Relaxed point defects in BaLaAgTe3 (Cmcm)

Each is one defect in a periodic cell, named by the atoms that it adds and removes. Nearby atoms may have rearranged, and its site needn't be the most stable one. Unless it was free, the lattice is the bulk crystal's, which may come from another functional.

One Te vacancy (Ag10Ba10La10Te29), relaxed in r2SCAN+rVV10:
59
Lattice="0 0 11.797 -11.5275 -7.533 0 0 -15.066 11.797" pbc="T T T"
Te -2.308 -2.098 0.793
Ag -10.132 -7.792 2.949
Te -7.043 -6.368 2.949
Ba -4.64 -3.764 2.949
Ba 0 -3.709 2.949
Te -9.22 -9.631 5.105
Te -2.308 -2.098 5.105
La -6.922 -7.545 5.887
La -2.307 -7.541 5.895
La 0 -0.032 5.929
Te -6.917 -12.915 6.613
Te -4.61 -5.382 6.613
Te 0 -5.392 6.617
Te -9.217 -16.297 8.848
Ag -6.911 -14.624 8.848
Ba -9.22 -11.348 8.848
Ba -4.613 -11.349 8.848
Te -6.924 -8.758 8.848
Te -2.311 -8.764 8.848
Ag -9.234 -7.088 8.848
Ag -4.617 -7.091 8.848
Ag 0 -7.099 8.848
Ba -2.308 -3.815 8.848
Te 0 -1.247 8.848
Te -6.917 -12.915 11.082
Te -2.284 -12.915 11.093
Te -4.61 -5.382 11.082
Te 0 -5.392 11.079
La -9.22 -15.074 11.8
La -4.605 -15.078 11.808
La -6.922 -7.545 11.808
La -2.307 -7.541 11.8
La 0 -0.032 11.766
Te -6.931 -17.23 12.532
Te -4.597 -9.697 12.532
Te 0 -9.722 12.537
Te -9.22 -9.631 12.59
Ba -9.225 -18.827 14.746
Ag -6.864 -15.482 14.746
Ag -1.395 -15.325 14.746
Te -9.215 -13.852 14.746
Te -4.485 -13.901 14.746
Ba -6.887 -11.297 14.746
Ba -2.302 -11.294 14.746
Ag 0 -7.979 14.746
Ag -4.663 -7.949 14.746
Te -2.313 -6.319 14.746
Te -6.931 -17.23 16.96
Te -4.597 -9.697 16.96
Te 0 -9.722 16.956
La -9.22 -15.074 17.692
La -4.605 -15.078 17.684
Te -9.243 -20.448 18.4
Te -2.284 -12.915 18.4
Ba -6.915 -18.882 20.645
Te -4.604 -16.291 20.645
Ag -2.293 -14.621 20.645
Ba 0 -11.339 20.645
Te -9.243 -20.448 22.89
